Relaxed structures from a DFT study of interstitial C at the metastable form of the coincidence interface of C54 TiSi2(001) with N-terminated wurtzite AlN(000-1)

They can include metastable forms and reference structures, such as a clean host or a free molecule. Learned potentials proposed many of the starting structures, and made any amorphous part.

A slab (Al36CN36Si54Ti27, net moment 5 μB), relaxed in r2SCAN with the first 30 atoms held:
154
Lattice="9.5153 0 0 4.7153 8.2648 0 0 0 36.88" pbc="T T F"
N 11.171 5.067 13.536
N 3.264 2.288 13.556
N 4.846 5.055 13.551
N 8.016 5.071 13.63
N 9.573 7.799 13.648
N 6.41 7.801 13.685
N 6.425 2.31 13.767
N 9.617 2.317 13.761
N 12.746 7.788 13.779
Al 3.284 0.491 14.213
Al 4.761 3.267 14.203
Al 11.278 3.281 14.186
Al 6.401 5.943 14.205
Al 12.765 5.861 14.19
Al 9.617 5.959 14.163
Al 6.406 0.45 14.312
Al 9.639 0.461 14.348
Al 8.016 3.275 14.295
Si 3.304 4.128 16.388
Si 3.281 1.24 16.669
Si 5.774 5.519 16.674
Si 10.285 5.495 16.679
Si 0.882 0.023 16.814
Si 5.889 0.046 16.786
Ti 5.778 2.685 16.751
Ti 10.445 2.698 16.806
Si 8.1 3.957 16.783
Ti 8.064 6.863 16.813
Ti 12.829 6.898 16.798
Si 8.169 1.311 16.921
N 3.279 0.467 6.528
N 8.025 3.222 6.5
N 12.767 5.977 6.545
N 6.453 0.467 6.555
N 9.625 0.471 6.556
N 4.849 3.221 6.576
N 11.195 3.221 6.564
N 6.425 5.976 6.559
N 9.597 5.973 6.577
Al 3.225 2.26 6.865
Al 6.496 2.332 6.88
Al 9.591 2.357 6.859
Al 7.979 5.006 6.864
Al 11.238 5.039 6.869
Al 4.817 5.105 6.87
Al 6.461 7.809 6.862
Al 9.531 7.844 6.881
Al 12.756 7.755 6.882
N 3.281 2.315 8.841
N 6.425 2.283 8.828
N 9.604 2.274 8.834
N 4.851 5.032 8.841
N 8.019 5.063 8.835
N 11.156 5.059 8.845
N 6.374 7.818 8.83
N 9.612 7.805 8.83
N 12.752 7.849 8.829
Al 3.274 0.463 9.231
Al 12.764 5.986 9.218
Al 6.458 0.47 9.345
Al 9.615 0.472 9.348
Al 4.858 3.212 9.316
Al 8.025 3.212 9.264
Al 11.183 3.213 9.252
Al 6.425 5.982 9.271
Al 9.59 5.978 9.311
N 3.276 0.451 11.196
N 4.869 3.21 11.234
N 11.181 3.212 11.206
N 6.431 5.987 11.211
N 9.585 5.987 11.223
N 12.77 5.998 11.188
N 6.461 0.472 11.289
N 9.614 0.469 11.295
N 8.021 3.211 11.253
Al 11.184 5.06 11.629
Al 3.262 2.289 11.653
Al 4.843 5.064 11.65
Al 8.007 5.061 11.694
Al 6.417 7.807 11.733
Al 9.57 7.811 11.715
Al 6.439 2.308 11.765
Al 9.615 2.309 11.755
Al 12.756 7.797 11.775
Si 4.469 3.388 18.815
Ti 11.665 4.775 18.781
Ti 4.54 0.64 18.872
Si 2.231 2.041 18.875
Si 6.929 2.029 18.92
Si 9.271 3.379 18.926
Ti 6.906 4.779 18.886
Si 4.563 6.163 18.871
Si 9.327 6.171 18.888
Si 6.842 7.52 18.906
Si 11.613 7.512 18.919
Ti 9.311 0.637 19.021
Ti 6.935 0.633 21.047
Ti 2.165 0.651 21.034
Si 4.575 2.058 21.005
Si 2.112 3.393 21
Si 6.88 3.383 21.034
Ti 4.533 4.762 21.015
Ti 9.281 4.788 21.041
Si 11.704 6.136 21.007
Si 6.939 6.168 21.041
Si 9.235 7.524 21.032
Si 9.324 2.059 21.072
Si 4.485 7.476 21.072
Si 5.69 1.324 23.139
Ti 10.467 6.824 23.15
Si 0.952 1.328 23.157
Ti 3.35 2.722 23.161
Ti 8.106 2.723 23.175
Si 5.764 4.103 23.153
Si 10.53 4.107 23.155
Si 3.304 5.434 23.167
Si 8.057 5.447 23.183
Ti 5.709 6.829 23.177
Si 8.102 8.234 23.161
Si 12.869 8.227 23.169
Si 10.462 8.23 25.246
Si 3.315 1.331 25.292
Si 8.084 1.325 25.291
Ti 5.728 2.698 25.285
Ti 10.49 2.713 25.289
Si 8.145 4.091 25.343
Si 5.715 5.408 25.3
Si 10.464 5.446 25.322
Ti 12.865 6.835 25.299
Ti 8.079 6.857 25.324
Si 5.703 8.26 25.268
Si 3.372 4.109 25.35
Si 11.589 7.582 27.33
Ti 4.508 0.597 27.421
Ti 9.254 0.612 27.443
Si 2.126 1.913 27.426
Si 6.844 1.863 27.402
Si 9.399 3.417 27.439
Si 4.677 6.176 27.425
Si 6.755 7.654 27.426
Si 4.607 3.353 27.474
Si 9.354 6.157 27.464
Ti 6.94 4.763 27.556
Ti 11.709 4.848 27.57
Si 8.223 2.358 29.217
Si 2.96 2.988 29.367
Si 12.925 6.852 29.398
Si 7.829 6.89 29.45
Ti 10.371 7.343 29.505
Si 5.282 2.029 29.553
Ti 4.994 4.744 29.617
Ti 9.066 4.708 29.594
C 7.008 5.223 29.659
Si 11.653 5.119 30.316

A slab (Al36N36Si54Ti27, net moment 5 μB), relaxed in r2SCAN with the first 30 atoms held:
153
Lattice="9.5153 0 0 4.7153 8.2648 0 0 0 36.88" pbc="T T F"
N 11.171 5.067 13.536
N 3.264 2.288 13.556
N 4.846 5.055 13.551
N 8.016 5.071 13.63
N 9.573 7.799 13.648
N 6.41 7.801 13.685
N 6.425 2.31 13.767
N 9.617 2.317 13.761
N 12.746 7.788 13.779
Al 3.284 0.491 14.213
Al 4.761 3.267 14.203
Al 11.278 3.281 14.186
Al 6.401 5.943 14.205
Al 12.765 5.861 14.19
Al 9.617 5.959 14.163
Al 6.406 0.45 14.312
Al 9.639 0.461 14.348
Al 8.016 3.275 14.295
Si 3.304 4.128 16.388
Si 3.281 1.24 16.669
Si 5.774 5.519 16.674
Si 10.285 5.495 16.679
Si 0.882 0.023 16.814
Si 5.889 0.046 16.786
Ti 5.778 2.685 16.751
Ti 10.445 2.698 16.806
Si 8.1 3.957 16.783
Ti 8.064 6.863 16.813
Ti 12.829 6.898 16.798
Si 8.169 1.311 16.921
N 3.279 0.467 6.53
N 8.025 3.222 6.501
N 12.767 5.977 6.547
N 6.453 0.467 6.555
N 9.625 0.471 6.556
N 4.849 3.222 6.576
N 11.194 3.221 6.565
N 6.425 5.976 6.559
N 9.597 5.973 6.578
Al 3.226 2.259 6.866
Al 6.496 2.332 6.88
Al 9.591 2.356 6.86
Al 7.978 5.007 6.864
Al 11.238 5.04 6.87
Al 4.819 5.106 6.87
Al 6.461 7.807 6.862
Al 9.531 7.844 6.882
Al 12.757 7.755 6.883
N 3.281 2.316 8.842
N 6.425 2.283 8.828
N 9.605 2.274 8.834
N 4.85 5.032 8.842
N 8.02 5.062 8.835
N 11.156 5.059 8.845
N 6.374 7.818 8.831
N 9.612 7.804 8.83
N 12.752 7.849 8.829
Al 3.273 0.463 9.231
Al 12.765 5.985 9.218
Al 6.458 0.469 9.345
Al 9.616 0.472 9.348
Al 4.858 3.212 9.316
Al 8.025 3.212 9.264
Al 11.183 3.213 9.254
Al 6.425 5.982 9.269
Al 9.59 5.978 9.312
N 3.276 0.451 11.196
N 4.869 3.21 11.234
N 11.181 3.212 11.207
N 6.431 5.987 11.211
N 9.585 5.987 11.224
N 12.77 5.998 11.188
N 6.461 0.472 11.289
N 9.614 0.469 11.295
N 8.021 3.211 11.253
Al 4.843 5.064 11.65
Al 11.184 5.061 11.63
Al 3.263 2.289 11.653
Al 8.006 5.061 11.694
Al 6.417 7.807 11.733
Al 9.57 7.812 11.714
Al 6.439 2.308 11.765
Al 9.615 2.309 11.755
Al 12.756 7.797 11.775
Si 4.469 3.387 18.813
Ti 11.665 4.773 18.78
Ti 4.54 0.638 18.87
Si 2.229 2.04 18.873
Si 6.929 2.028 18.922
Si 9.269 3.376 18.926
Ti 6.905 4.778 18.888
Si 4.563 6.164 18.871
Si 9.326 6.168 18.887
Si 6.84 7.518 18.906
Si 11.614 7.511 18.918
Ti 9.31 0.636 19.023
Ti 6.937 0.63 21.047
Ti 2.161 0.652 21.033
Si 4.573 2.058 21
Si 2.112 3.393 20.999
Si 6.881 3.382 21.039
Ti 4.535 4.76 21.012
Ti 9.279 4.787 21.042
Si 11.705 6.132 21.004
Si 6.936 6.168 21.044
Si 9.232 7.528 21.026
Si 9.322 2.055 21.078
Si 4.485 7.474 21.078
Si 5.691 1.331 23.127
Ti 10.463 6.82 23.135
Si 0.947 1.315 23.163
Ti 3.347 2.718 23.156
Ti 8.106 2.721 23.185
Si 5.759 4.109 23.157
Si 10.525 4.098 23.152
Si 3.306 5.433 23.16
Si 8.054 5.441 23.181
Ti 5.709 6.826 23.19
Si 8.097 8.233 23.154
Si 12.863 8.226 23.178
Si 10.45 8.239 25.212
Si 3.304 1.324 25.279
Si 8.07 1.331 25.326
Ti 5.715 2.701 25.274
Ti 10.479 2.7 25.283
Si 3.372 4.112 25.339
Si 5.723 5.404 25.325
Si 10.478 5.44 25.297
Ti 12.876 6.826 25.296
Ti 8.082 6.854 25.305
Si 5.693 8.255 25.292
Si 8.127 4.099 25.365
Si 11.594 7.632 27.272
Ti 4.481 0.558 27.38
Si 6.788 1.91 27.412
Si 9.424 3.438 27.402
Si 9.373 6.158 27.429
Si 6.775 7.618 27.442
Ti 9.249 0.653 27.498
Si 2.172 1.938 27.463
Si 4.519 3.294 27.451
Si 4.731 6.169 27.458
Ti 6.958 4.773 27.57
Ti 11.723 4.906 27.558
Si 8.071 2.616 29.187
Si 7.957 6.726 29.316
Si 12.966 6.992 29.297
Si 4.646 2.03 29.539
Si 2.274 3.162 29.546
Ti 4.577 4.621 29.544
Ti 10.418 7.472 29.466
Ti 9.404 4.699 29.573
Si 11.717 5.353 30.39

A slab (Al36CN36Si54Ti27, net moment 0.9 μB), relaxed in r2SCAN with the first 30 atoms held:
154
Lattice="9.5153 0 0 4.7153 8.2648 0 0 0 36.88" pbc="T T F"
N 11.171 5.067 13.536
N 3.264 2.288 13.556
N 4.846 5.055 13.551
N 8.016 5.071 13.63
N 9.573 7.799 13.648
N 6.41 7.801 13.685
N 6.425 2.31 13.767
N 9.617 2.317 13.761
N 12.746 7.788 13.779
Al 3.284 0.491 14.213
Al 4.761 3.267 14.203
Al 11.278 3.281 14.186
Al 6.401 5.943 14.205
Al 12.765 5.861 14.19
Al 9.617 5.959 14.163
Al 6.406 0.45 14.312
Al 9.639 0.461 14.348
Al 8.016 3.275 14.295
Si 3.304 4.128 16.388
Si 3.281 1.24 16.669
Si 5.774 5.519 16.674
Si 10.285 5.495 16.679
Si 0.882 0.023 16.814
Si 5.889 0.046 16.786
Ti 5.778 2.685 16.751
Ti 10.445 2.698 16.806
Si 8.1 3.957 16.783
Ti 8.064 6.863 16.813
Ti 12.829 6.898 16.798
Si 8.169 1.311 16.921
C 9.656 0.475 4.982
N 9.611 0.464 6.178
N 3.29 0.478 6.543
N 6.443 0.479 6.516
N 8.007 3.226 6.517
N 6.42 5.96 6.546
N 4.851 3.221 6.594
N 11.209 3.224 6.559
N 9.596 5.977 6.601
N 12.773 5.966 6.559
Al 3.224 2.276 6.879
Al 6.482 2.277 6.869
Al 9.604 2.518 6.915
Al 7.956 5.022 6.872
Al 11.239 5.025 6.88
Al 4.839 5.104 6.879
Al 6.596 7.702 6.913
Al 12.571 7.71 6.914
Al 9.584 7.878 6.871
N 6.428 2.303 8.846
N 9.596 2.259 8.81
N 6.366 7.835 8.807
N 12.78 7.843 8.81
N 3.288 2.308 8.859
N 4.839 5.029 8.859
N 8.027 5.052 8.853
N 11.161 5.067 8.864
N 9.592 7.798 8.85
Al 11.191 3.212 9.24
Al 6.421 5.975 9.249
Al 12.771 5.983 9.24
Al 3.278 0.465 9.253
Al 6.455 0.475 9.29
Al 4.861 3.212 9.324
Al 8.015 3.211 9.285
Al 9.588 5.98 9.32
Al 9.615 0.468 9.367
N 3.27 0.45 11.209
N 4.867 3.21 11.246
N 11.176 3.208 11.202
N 6.431 5.992 11.204
N 9.585 5.985 11.235
N 12.77 6.001 11.201
N 6.464 0.469 11.272
N 9.615 0.47 11.299
N 8.026 3.209 11.265
Al 3.261 2.29 11.65
Al 4.844 5.065 11.646
Al 11.181 5.059 11.624
Al 8.006 5.063 11.688
Al 6.418 7.804 11.739
Al 9.575 7.812 11.702
Al 6.438 2.302 11.75
Al 9.617 2.311 11.764
Al 12.75 7.799 11.773
Si 4.469 3.389 18.813
Ti 11.665 4.774 18.78
Ti 4.54 0.639 18.87
Si 2.23 2.041 18.873
Si 6.929 2.029 18.921
Si 9.269 3.377 18.926
Ti 6.906 4.779 18.888
Si 4.564 6.164 18.871
Si 9.326 6.169 18.887
Si 6.84 7.519 18.906
Si 11.614 7.512 18.917
Ti 9.31 0.637 19.023
Ti 6.937 0.631 21.047
Ti 2.162 0.653 21.033
Si 4.573 2.059 21
Si 2.113 3.393 20.999
Si 6.881 3.383 21.04
Ti 4.535 4.761 21.012
Ti 9.28 4.788 21.042
Si 11.705 6.133 21.004
Si 6.936 6.17 21.044
Si 9.232 7.528 21.026
Si 9.322 2.056 21.078
Si 4.485 7.475 21.078
Si 5.692 1.333 23.127
Ti 10.463 6.822 23.135
Si 0.948 1.316 23.164
Ti 3.348 2.719 23.156
Ti 8.106 2.723 23.186
Si 5.759 4.11 23.157
Si 10.525 4.099 23.152
Si 3.307 5.435 23.16
Si 8.054 5.442 23.181
Ti 5.71 6.827 23.19
Si 8.098 8.234 23.154
Si 12.864 8.227 23.178
Si 10.451 8.241 25.212
Si 3.304 1.325 25.279
Si 8.071 1.332 25.327
Ti 5.715 2.702 25.274
Ti 10.48 2.702 25.283
Si 3.372 4.114 25.339
Si 5.724 5.405 25.326
Si 10.478 5.441 25.297
Ti 12.877 6.827 25.296
Ti 8.082 6.855 25.305
Si 5.693 8.256 25.293
Si 8.128 4.101 25.365
Si 11.595 7.633 27.272
Ti 4.481 0.559 27.38
Si 6.787 1.91 27.413
Si 4.52 3.296 27.45
Si 9.424 3.44 27.402
Si 9.374 6.159 27.429
Si 6.776 7.619 27.442
Ti 9.25 0.655 27.498
Si 2.173 1.939 27.464
Si 4.732 6.171 27.458
Ti 6.959 4.775 27.57
Ti 11.723 4.907 27.558
Si 8.071 2.618 29.187
Si 7.958 6.73 29.317
Si 12.967 6.993 29.298
Si 4.643 2.031 29.538
Si 2.272 3.164 29.547
Ti 4.577 4.622 29.545
Ti 10.419 7.476 29.466
Ti 9.404 4.701 29.573
Si 11.717 5.355 30.389

A slab (Al36CN36Si54Ti27, net moment 1 μB), relaxed in r2SCAN with the first 30 atoms held:
154
Lattice="9.5153 0 0 4.7153 8.2648 0 0 0 36.88" pbc="T T F"
N 11.171 5.067 13.536
N 3.264 2.288 13.556
N 4.846 5.055 13.551
N 8.016 5.071 13.63
N 9.573 7.799 13.648
N 6.41 7.801 13.685
N 6.425 2.31 13.767
N 9.617 2.317 13.761
N 12.746 7.788 13.779
Al 3.284 0.491 14.213
Al 4.761 3.267 14.203
Al 11.278 3.281 14.186
Al 6.401 5.943 14.205
Al 12.765 5.861 14.19
Al 9.617 5.959 14.163
Al 6.406 0.45 14.312
Al 9.639 0.461 14.348
Al 8.016 3.275 14.295
Si 3.304 4.128 16.388
Si 3.281 1.24 16.669
Si 5.774 5.519 16.674
Si 10.285 5.495 16.679
Si 0.882 0.023 16.814
Si 5.889 0.046 16.786
Ti 5.778 2.685 16.751
Ti 10.445 2.698 16.806
Si 8.1 3.957 16.783
Ti 8.064 6.863 16.813
Ti 12.829 6.898 16.798
Si 8.169 1.311 16.921
C 7.934 6.856 6.184
N 9.134 6.176 6.309
N 7.936 8.238 6.305
N 6.715 6.15 6.38
N 6.462 0.475 6.524
N 9.554 0.5 6.533
N 4.886 3.239 6.519
N 8.016 3.151 6.537
N 11.178 3.211 6.503
N 12.8 5.999 6.519
Al 6.438 2.28 6.84
Al 9.602 2.303 6.844
Al 3.278 2.477 6.839
Al 4.823 5.047 6.804
Al 11.343 4.977 6.839
Al 12.73 7.821 6.84
Al 9.693 7.881 6.937
Al 7.989 4.853 6.986
Al 6.223 7.897 6.986
N 3.268 2.249 8.756
N 4.894 5.088 8.767
N 11.138 5.083 8.756
N 9.571 7.809 8.835
N 6.45 2.284 8.859
N 9.595 2.288 8.858
N 8.007 5.038 8.868
N 6.389 7.823 8.863
N 12.748 7.833 8.855
Al 4.874 3.218 9.19
Al 11.173 3.207 9.202
Al 12.778 6 9.187
Al 3.27 0.455 9.326
Al 6.461 0.472 9.301
Al 9.589 0.481 9.335
Al 8.019 3.183 9.318
Al 6.433 5.988 9.332
Al 9.581 5.98 9.316
N 3.275 0.458 11.233
N 4.853 3.22 11.172
N 11.193 3.22 11.173
N 6.431 5.988 11.237
N 9.59 5.983 11.219
N 12.77 5.982 11.169
N 6.453 0.466 11.28
N 9.613 0.47 11.296
N 8.022 3.211 11.284
Al 4.835 5.053 11.649
Al 11.19 5.057 11.634
Al 3.269 2.308 11.656
Al 6.422 2.306 11.727
Al 9.623 2.309 11.745
Al 8.011 5.056 11.708
Al 9.579 7.811 11.722
Al 12.75 7.793 11.746
Al 6.405 7.813 11.752
Si 4.47 3.388 18.814
Ti 11.666 4.773 18.779
Ti 4.54 0.639 18.87
Si 2.229 2.041 18.873
Si 6.929 2.029 18.922
Si 9.269 3.377 18.926
Ti 6.905 4.779 18.888
Si 4.564 6.165 18.872
Si 9.326 6.169 18.887
Si 6.84 7.519 18.906
Si 11.614 7.512 18.917
Ti 9.31 0.637 19.023
Ti 6.937 0.631 21.047
Ti 2.162 0.653 21.033
Si 4.573 2.059 21
Si 2.113 3.393 20.999
Si 6.881 3.383 21.04
Ti 4.535 4.761 21.012
Ti 9.28 4.788 21.042
Si 11.706 6.133 21.004
Si 6.936 6.169 21.044
Si 9.232 7.528 21.026
Si 9.323 2.056 21.078
Si 4.485 7.474 21.078
Si 5.692 1.333 23.127
Ti 10.463 6.822 23.135
Si 0.948 1.316 23.163
Ti 3.348 2.719 23.156
Ti 8.106 2.723 23.186
Si 5.759 4.109 23.157
Si 10.525 4.099 23.152
Si 3.307 5.434 23.16
Si 8.055 5.442 23.181
Ti 5.71 6.827 23.19
Si 8.098 8.234 23.154
Si 12.864 8.227 23.178
Si 10.451 8.241 25.212
Si 3.305 1.325 25.279
Si 8.071 1.332 25.327
Ti 5.716 2.702 25.274
Ti 10.48 2.701 25.283
Si 3.373 4.113 25.339
Si 5.724 5.405 25.325
Si 10.479 5.441 25.297
Ti 12.877 6.827 25.296
Ti 8.082 6.855 25.305
Si 5.693 8.256 25.292
Si 8.128 4.101 25.365
Si 11.595 7.633 27.271
Ti 4.481 0.558 27.38
Si 6.787 1.909 27.413
Si 9.424 3.44 27.402
Si 9.374 6.159 27.429
Si 6.775 7.619 27.442
Ti 9.25 0.655 27.498
Si 2.173 1.939 27.464
Si 4.52 3.296 27.45
Si 4.732 6.17 27.458
Ti 6.96 4.775 27.57
Ti 11.723 4.907 27.558
Si 8.072 2.618 29.186
Si 7.959 6.731 29.316
Si 12.968 6.993 29.298
Si 4.646 2.032 29.537
Si 2.274 3.163 29.546
Ti 4.577 4.622 29.545
Ti 10.42 7.476 29.466
Ti 9.404 4.702 29.573
Si 11.717 5.354 30.389

A slab (Al36N36Si54Ti27, net moment 1.2 μB), relaxed in r2SCAN with the first 30 atoms held:
153
Lattice="9.5153 0 0 4.7153 8.2648 0 0 0 36.88" pbc="T T F"
N 11.171 5.067 13.536
N 3.264 2.288 13.556
N 4.846 5.055 13.551
N 8.016 5.071 13.63
N 9.573 7.799 13.648
N 6.41 7.801 13.685
N 6.425 2.31 13.767
N 9.617 2.317 13.761
N 12.746 7.788 13.779
Al 3.284 0.491 14.213
Al 4.761 3.267 14.203
Al 11.278 3.281 14.186
Al 6.401 5.943 14.205
Al 12.765 5.861 14.19
Al 9.617 5.959 14.163
Al 6.406 0.45 14.312
Al 9.639 0.461 14.348
Al 8.016 3.275 14.295
Si 3.304 4.128 16.388
Si 3.281 1.24 16.669
Si 5.774 5.519 16.674
Si 10.285 5.495 16.679
Si 0.882 0.023 16.814
Si 5.889 0.046 16.786
Ti 5.778 2.685 16.751
Ti 10.445 2.698 16.806
Si 8.1 3.957 16.783
Ti 8.064 6.863 16.813
Ti 12.829 6.898 16.798
Si 8.169 1.311 16.921
N 6.452 0.466 6.481
N 11.194 3.222 6.535
N 6.423 5.976 6.52
N 3.281 0.466 6.562
N 9.616 0.466 6.552
N 4.853 3.225 6.57
N 8.023 3.22 6.551
N 9.599 5.974 6.574
N 12.766 5.978 6.569
Al 12.692 7.792 6.849
Al 6.444 2.231 6.874
Al 3.213 2.326 6.88
Al 9.659 2.331 6.881
Al 11.233 5.019 6.861
Al 4.846 5.119 6.856
Al 7.954 5.082 6.878
Al 6.411 7.753 6.871
Al 9.637 7.849 6.872
N 3.291 2.286 8.834
N 6.445 2.316 8.824
N 9.576 2.28 8.828
N 4.837 5.026 8.84
N 8.029 5.03 8.827
N 11.158 5.07 8.845
N 6.394 7.842 8.822
N 9.569 7.803 8.827
N 12.772 7.835 8.831
Al 11.181 3.217 9.219
Al 6.422 5.976 9.226
Al 12.767 5.988 9.222
Al 3.274 0.457 9.309
Al 6.461 0.469 9.266
Al 9.611 0.469 9.347
Al 4.864 3.215 9.315
Al 8.021 3.21 9.338
Al 9.588 5.976 9.31
N 3.274 0.452 11.228
N 4.867 3.207 11.232
N 11.181 3.208 11.187
N 6.433 5.988 11.189
N 9.582 5.985 11.222
N 12.77 5.995 11.193
N 6.458 0.472 11.257
N 9.617 0.471 11.292
N 8.022 3.211 11.281
Al 4.843 5.065 11.644
Al 11.184 5.058 11.624
Al 3.261 2.295 11.662
Al 8.004 5.068 11.702
Al 6.412 7.802 11.741
Al 9.579 7.811 11.714
Al 6.433 2.298 11.766
Al 9.622 2.307 11.767
Al 12.75 7.798 11.757
Si 4.47 3.388 18.814
Ti 11.666 4.774 18.779
Ti 4.54 0.639 18.869
Si 2.23 2.041 18.873
Si 6.929 2.029 18.921
Si 9.27 3.377 18.927
Ti 6.906 4.779 18.887
Si 4.564 6.165 18.872
Si 9.326 6.169 18.887
Si 6.84 7.519 18.906
Si 11.614 7.512 18.918
Ti 9.311 0.637 19.023
Ti 6.938 0.631 21.047
Ti 2.162 0.653 21.033
Si 4.574 2.059 21
Si 2.113 3.394 20.999
Si 6.882 3.383 21.039
Ti 4.535 4.761 21.012
Ti 9.28 4.788 21.042
Si 11.706 6.133 21.004
Si 6.937 6.169 21.044
Si 9.233 7.529 21.026
Si 9.323 2.056 21.078
Si 4.486 7.475 21.078
Si 5.692 1.333 23.127
Ti 10.464 6.822 23.135
Si 0.949 1.317 23.163
Ti 3.348 2.719 23.156
Ti 8.107 2.723 23.185
Si 5.76 4.11 23.156
Si 10.526 4.099 23.152
Si 3.307 5.435 23.16
Si 8.055 5.442 23.181
Ti 5.71 6.828 23.19
Si 8.098 8.234 23.154
Si 12.865 8.227 23.178
Si 10.452 8.241 25.212
Si 3.305 1.325 25.279
Si 8.072 1.333 25.326
Ti 5.716 2.702 25.273
Ti 10.481 2.702 25.283
Si 3.373 4.114 25.338
Si 5.725 5.406 25.325
Si 10.48 5.441 25.297
Ti 12.878 6.827 25.296
Ti 8.083 6.855 25.305
Si 5.694 8.256 25.292
Si 8.128 4.101 25.365
Si 11.596 7.633 27.272
Ti 4.483 0.559 27.38
Si 6.788 1.91 27.412
Si 4.52 3.296 27.45
Si 9.425 3.44 27.402
Si 9.375 6.159 27.429
Si 6.776 7.62 27.442
Ti 9.251 0.655 27.498
Si 2.174 1.939 27.464
Si 4.733 6.171 27.458
Ti 6.96 4.775 27.569
Ti 11.725 4.907 27.558
Si 8.07 2.62 29.187
Si 7.96 6.73 29.316
Si 12.969 6.993 29.299
Si 4.648 2.031 29.538
Si 2.275 3.164 29.547
Ti 4.578 4.622 29.544
Ti 10.42 7.475 29.466
Ti 9.405 4.702 29.573
Si 11.718 5.354 30.389

A slab (Al36CN36Si54Ti27, net moment 0.9 μB), relaxed in r2SCAN with the first 30 atoms held:
154
Lattice="9.5153 0 0 4.7153 8.2648 0 0 0 36.88" pbc="T T F"
N 11.171 5.067 13.536
N 3.264 2.288 13.556
N 4.846 5.055 13.551
N 8.016 5.071 13.63
N 9.573 7.799 13.648
N 6.41 7.801 13.685
N 6.425 2.31 13.767
N 9.617 2.317 13.761
N 12.746 7.788 13.779
Al 3.284 0.491 14.213
Al 4.761 3.267 14.203
Al 11.278 3.281 14.186
Al 6.401 5.943 14.205
Al 12.765 5.861 14.19
Al 9.617 5.959 14.163
Al 6.406 0.45 14.312
Al 9.639 0.461 14.348
Al 8.016 3.275 14.295
Si 3.304 4.128 16.388
Si 3.281 1.24 16.669
Si 5.774 5.519 16.674
Si 10.285 5.495 16.679
Si 0.882 0.023 16.814
Si 5.889 0.046 16.786
Ti 5.778 2.685 16.751
Ti 10.445 2.698 16.806
Si 8.1 3.957 16.783
Ti 8.064 6.863 16.813
Ti 12.829 6.898 16.798
Si 8.169 1.311 16.921
C 4.785 1.399 6.176
N 5.978 0.719 6.268
N 4.794 2.794 6.345
N 3.577 0.687 6.367
N 9.659 0.488 6.47
N 8.046 3.24 6.544
N 12.762 5.947 6.518
N 6.448 5.979 6.523
N 11.12 3.263 6.591
N 9.591 5.934 6.585
Al 4.851 5.158 6.828
Al 12.958 7.708 6.85
Al 6.373 7.789 6.803
Al 9.597 2.297 6.853
Al 8.017 5.054 6.855
Al 11.171 5.066 6.864
Al 3.078 2.402 7.014
Al 6.554 2.374 6.956
Al 9.573 7.651 6.969
N 6.438 2.284 8.845
N 4.844 4.992 8.764
N 6.453 7.844 8.759
N 12.723 7.841 8.756
N 3.256 2.301 8.89
N 9.585 2.294 8.865
N 8.009 5.027 8.871
N 11.178 5.054 8.889
N 9.592 7.826 8.858
Al 6.435 5.975 9.196
Al 12.764 5.971 9.207
Al 3.284 0.462 9.339
Al 9.629 0.475 9.252
Al 4.858 3.202 9.332
Al 8.028 3.214 9.324
Al 11.151 3.227 9.291
Al 9.586 5.959 9.265
Al 6.458 0.465 9.354
N 3.275 0.451 11.243
N 9.618 0.457 11.249
N 4.868 3.211 11.237
N 11.176 3.211 11.232
N 6.418 5.993 11.175
N 9.582 5.988 11.213
N 12.785 6.001 11.178
N 6.467 0.467 11.29
N 8.015 3.206 11.288
Al 11.182 5.068 11.613
Al 3.256 2.298 11.667
Al 9.613 2.295 11.746
Al 4.848 5.07 11.654
Al 8.002 5.069 11.673
Al 6.404 7.8 11.735
Al 9.577 7.799 11.719
Al 6.438 2.304 11.777
Al 12.769 7.795 11.767
Si 4.469 3.389 18.813
Ti 11.666 4.774 18.78
Ti 4.54 0.64 18.869
Si 2.23 2.041 18.873
Si 6.929 2.029 18.921
Si 9.269 3.378 18.927
Ti 6.906 4.779 18.888
Si 4.564 6.165 18.871
Si 9.326 6.169 18.887
Si 6.84 7.519 18.906
Si 11.614 7.512 18.917
Ti 9.31 0.637 19.023
Ti 6.937 0.632 21.047
Ti 2.162 0.653 21.033
Si 4.573 2.059 21
Si 2.113 3.394 20.999
Si 6.881 3.383 21.04
Ti 4.535 4.761 21.012
Ti 9.28 4.789 21.042
Si 11.706 6.133 21.004
Si 6.937 6.17 21.044
Si 9.233 7.529 21.026
Si 9.323 2.057 21.078
Si 4.486 7.475 21.078
Si 5.692 1.333 23.127
Ti 10.463 6.822 23.135
Si 0.948 1.316 23.163
Ti 3.348 2.719 23.156
Ti 8.107 2.723 23.185
Si 5.759 4.11 23.157
Si 10.525 4.099 23.152
Si 3.307 5.435 23.16
Si 8.055 5.442 23.181
Ti 5.71 6.828 23.19
Si 8.098 8.234 23.154
Si 12.864 8.227 23.178
Si 10.451 8.241 25.212
Si 3.305 1.326 25.279
Si 8.071 1.333 25.327
Ti 5.716 2.702 25.274
Ti 10.48 2.702 25.283
Si 3.373 4.114 25.339
Si 5.724 5.405 25.325
Si 10.479 5.441 25.297
Ti 12.877 6.827 25.296
Ti 8.082 6.856 25.305
Si 5.694 8.256 25.292
Si 8.128 4.101 25.365
Si 11.595 7.633 27.272
Ti 4.482 0.559 27.38
Si 6.788 1.91 27.413
Si 4.52 3.296 27.45
Si 9.424 3.441 27.402
Si 9.374 6.16 27.429
Si 6.776 7.62 27.442
Ti 9.25 0.655 27.498
Si 2.173 1.939 27.464
Si 4.732 6.171 27.458
Ti 6.96 4.775 27.57
Ti 11.724 4.908 27.558
Si 8.072 2.618 29.186
Si 7.958 6.73 29.316
Si 12.967 6.993 29.298
Si 4.645 2.032 29.538
Si 2.274 3.164 29.547
Ti 4.578 4.622 29.544
Ti 10.419 7.475 29.466
Ti 9.405 4.702 29.573
Si 11.718 5.355 30.389
